Relaxed point defects in Ba2HfO4 (I4/mmm)

Each is one defect in a periodic cell, named by the atoms that it adds and removes. Nearby atoms may have rearranged, and its site needn't be the most stable one. Unless it was free, the lattice is the bulk crystal's, which may come from another functional.

One Hf vacancy (Ba18Hf8O36), relaxed in r2SCAN:
62
Lattice="-6.2493 -6.2493 -6.7412 -6.2493 6.2493 -6.7412 6.2493 6.2493 -6.7412" pbc="T T T"
O -5.615 6.82 -19.488
O -5.83 6.431 -18.108
O -4.198 4.214 -15.613
O -4.206 8.291 -15.564
Ba -1.999 1.914 -15.478
Ba -10.502 1.97 -15.518
Ba -6.26 2.095 -15.502
Ba -6.204 6.288 -15.451
Ba -2.149 6.298 -15.495
Hf -4.192 0.018 -13.486
O -8.311 2.089 -13.507
O -4.319 2.089 -13.517
O -2.059 3.982 -13.506
Hf -4.167 4.143 -13.522
O -6.253 4.195 -13.535
O -4.128 6.243 -13.493
O -0.051 6.166 -13.52
O -2.091 8.299 -13.473
Hf -0.007 8.337 -13.487
Hf -8.301 0.017 -13.444
O -2.23 0.121 -13.384
O 0.016 10.281 -13.396
O -10.563 0.1 -13.224
Ba -6.243 2.137 -11.472
Ba -2.161 2.084 -11.504
O 0.002 3.813 -11.488
Ba -2.192 6.296 -11.466
O -8.273 -0.009 -11.367
O -4.354 0.007 -11.37
Ba -10.223 2.243 -11.382
O -4.141 4.131 -11.411
O 0.013 8.145 -11.373
O -4.125 8.338 -11.391
O -2.026 -2.005 -8.91
O -2.038 2.02 -8.881
O 2.032 6.221 -8.864
Ba -4.128 0.043 -8.773
O -6.278 2.013 -8.847
Ba 0.005 4.129 -8.756
O -2.324 6.242 -8.791
O -6.267 -2.463 -8.747
Ba -4.392 4.376 -8.654
Ba 4.429 4.477 -8.589
O -4.194 -2.172 -6.785
Hf -2.077 -2.073 -6.814
O -2.11 0.005 -6.795
O -4.176 1.985 -6.787
Hf -2.118 2.103 -6.791
O -0.016 2.143 -6.751
O -2.22 4.186 -6.755
O -0.094 6.189 -6.828
Hf -6.253 -1.993 -6.748
Hf 2.107 2.124 -6.748
O 2.068 4.176 -6.733
Ba -0.013 0.015 -4.882
Ba 4.255 4.278 -4.885
Ba -4.191 4.106 -4.778
O -2.075 -2.035 -4.69
Ba -4.085 0.039 -4.748
O -2.155 2.07 -4.68
Ba 0.001 4.131 -4.727
O 0.02 0.104 -2.451
